Relaxed point defects in BiSbTeSe2 (R3m)

Each is one defect in a periodic cell, named by the atoms that it adds and removes. Nearby atoms may have rearranged, and its site needn't be the most stable one. Unless it was free, the lattice is the bulk crystal's, which may come from another functional.

One Bi vacancy (Bi11Sb12Se24Te12), relaxed in r2SCAN+rVV10:
59
Lattice="12.5207 0 0 2.0868 8.4336 9.9374 -18.781 -6.024 9.9374" pbc="T T T"
Se 2.078 1.189 3.459
Se 10.433 1.209 3.456
Se 6.257 1.259 3.479
Te -10.443 -3.602 6.412
Te -6.263 -3.613 6.393
Te -2.081 -3.606 6.384
Te -4.169 0.012 6.404
Te 0.003 -0.002 6.392
Te 4.168 0.011 6.41
Te 2.097 3.593 6.389
Te 6.266 3.603 6.356
Te 10.436 3.592 6.374
Sb -8.352 -4.814 8.129
Sb -4.15 -4.843 8.106
Sb -6.253 -1.212 8.123
Sb -2.081 -1.219 8.119
Sb 2.09 -1.194 8.135
Sb -0.011 2.434 8.085
Sb 2.101 6.003 8.101
Sb 6.296 5.97 8.074
Sb 10.395 6.055 8.073
Sb -12.528 -4.745 8.202
Sb -4.145 2.377 8.181
Sb 4.166 2.381 8.202
Se -12.531 -2.499 9.879
Se -8.34 -2.418 9.939
Se -4.183 -2.417 9.938
Se -6.255 1.259 9.911
Se -2.205 1.278 9.896
Se 2.225 1.277 9.891
Se 4.215 4.816 9.944
Se 2.093 8.408 9.943
Se 6.252 8.36 9.915
Se 10.424 8.389 9.922
Se 0.009 4.816 9.964
Se 8.307 4.836 9.956
Bi 4.168 7.225 11.848
Bi 8.349 7.251 11.845
Bi -6.262 -3.616 11.867
Bi -14.606 -3.514 11.912
Bi -10.451 -3.487 11.922
Bi -4.077 -0.068 11.935
Bi -8.444 -0.049 11.948
Bi -1.991 3.547 11.921
Bi -6.259 3.586 11.851
Bi 1.986 3.555 11.922
Bi -0.01 7.236 11.855
Se -14.595 -1.217 13.369
Se -10.465 -1.189 13.376
Se -6.261 -1.241 13.423
Se -8.367 2.379 13.437
Se -4.148 2.374 13.43
Se -0.005 2.39 13.372
Se 2.08 6.043 13.401
Se 6.266 6.021 13.391
Se -2.1 6.059 13.399
Te -14.596 1.191 16.304
Te -10.437 1.182 16.287
Te -6.26 1.199 16.322
